Relaxed surfaces of In2Pd6B (Fm-3m)

Miller indices refer to the conventional cell with roughly a = 8.2 Å. A slab's termination, or an adsorbate's site, needn't be the most stable one. Unless it was free, the lattice is the bulk crystal's, which may come from another functional.

A (111) slab with C added as an adsorbate (B2CIn4Pd12), relaxed in RPBE with the first 9 atoms held:
19
Lattice="5.8804 0 0 -2.9402 5.0926 0 0 0 21.5757" pbc="T T F"
In 0 0 5.814
Pd 2.94 0.034 5.959
Pd 1.5 2.529 5.959
Pd 4.381 2.529 5.959
B 0 3.395 7.111
In 2.94 1.698 8.319
Pd 0 1.677 8.37
Pd -1.488 4.254 8.37
Pd 1.488 4.254 8.37
Pd 4.462 0.838 10.712
Pd 1.495 0.863 10.737
In 0.011 3.401 10.743
Pd 2.957 3.446 10.712
B 3.011 1.739 11.926
Pd -1.418 2.576 13.115
Pd 1.481 2.58 13.179
Pd 0.034 5.085 13.179
In 0.228 0.132 13.357
C 1.39 4.197 14.231

A (111) slab with C added as an adsorbate (B2CIn4Pd12), relaxed in RPBE with the first 9 atoms held:
19
Lattice="5.8804 0 0 -2.9402 5.0926 0 0 0 21.5757" pbc="T T F"
In 0 0 5.814
Pd 2.94 0.034 5.959
Pd 1.5 2.529 5.959
Pd 4.381 2.529 5.959
B 0 3.395 7.111
In 2.94 1.698 8.319
Pd 0 1.677 8.37
Pd -1.488 4.254 8.37
Pd 1.488 4.254 8.37
Pd 1.464 0.838 10.737
Pd 4.423 0.849 10.737
In 0 3.395 10.722
Pd 2.934 3.406 10.737
B 2.94 1.698 11.889
In 0 0 13.134
Pd 3.055 0.007 13.343
Pd 1.419 2.444 13.343
Pd 4.347 2.642 13.343
C 0 3.395 14.236

A (111) slab with C added as an adsorbate (B2CIn4Pd12), relaxed in RPBE with the first 9 atoms held:
19
Lattice="5.8804 0 0 -2.9402 5.0926 0 0 0 21.5757" pbc="T T F"
In 0 0 5.814
Pd 2.94 0.034 5.959
Pd 1.5 2.529 5.959
Pd 4.381 2.529 5.959
B 0 3.395 7.111
In 2.94 1.698 8.319
Pd 0 1.677 8.37
Pd -1.488 4.254 8.37
Pd 1.488 4.254 8.37
Pd 1.465 0.846 10.733
Pd 4.416 0.846 10.733
In 0 3.395 10.722
Pd 2.94 3.401 10.733
B 2.94 1.698 11.908
In 0 0 13.096
Pd 2.94 0.021 13.321
Pd 1.488 2.536 13.321
Pd 4.393 2.536 13.321
C 2.94 1.698 14.349

A (111) slab with CH3 added as an adsorbate (B2CH3In4Pd12), relaxed in RPBE with the first 9 atoms held:
22
Lattice="5.8804 0 0 -2.9402 5.0926 0 0 0 21.5757" pbc="T T F"
In 0 0 5.814
Pd 2.94 0.034 5.959
Pd 1.5 2.529 5.959
Pd 4.381 2.529 5.959
B 0 3.395 7.111
In 2.94 1.698 8.319
Pd 0 1.677 8.37
Pd -1.488 4.254 8.37
Pd 1.488 4.254 8.37
Pd 1.465 0.845 10.71
Pd 4.414 0.845 10.709
In 0 3.396 10.709
Pd 2.941 3.395 10.704
B 2.94 1.696 11.995
Pd -1.413 2.576 13.119
Pd 1.414 2.577 13.12
Pd -0.002 5.032 13.125
In 2.94 5.088 13.053
C -0.004 3.373 15.005
H -0.886 2.867 15.43
H 0.88 2.865 15.425
H -0.001 4.399 15.408

A (111) slab with CH3 added as an adsorbate (B2CH3In4Pd12), relaxed in RPBE with the first 9 atoms held:
22
Lattice="5.8804 0 0 -2.9402 5.0926 0 0 0 21.5757" pbc="T T F"
In 0 0 5.814
Pd 2.94 0.034 5.959
Pd 1.5 2.529 5.959
Pd 4.381 2.529 5.959
B 0 3.395 7.111
In 2.94 1.698 8.319
Pd 0 1.677 8.37
Pd -1.488 4.254 8.37
Pd 1.488 4.254 8.37
Pd 1.462 0.844 10.722
Pd 4.404 0.841 10.699
In 0.004 3.398 10.714
Pd 2.93 3.394 10.699
B 2.93 1.692 12.003
In 0.021 0.012 13.048
Pd -1.424 2.573 13.074
Pd 1.42 2.601 13.154
Pd 0.022 5.022 13.154
C 0.393 3.622 15.127
H 0.36 2.591 15.503
H -0.516 4.109 15.503
H 1.261 4.123 15.568
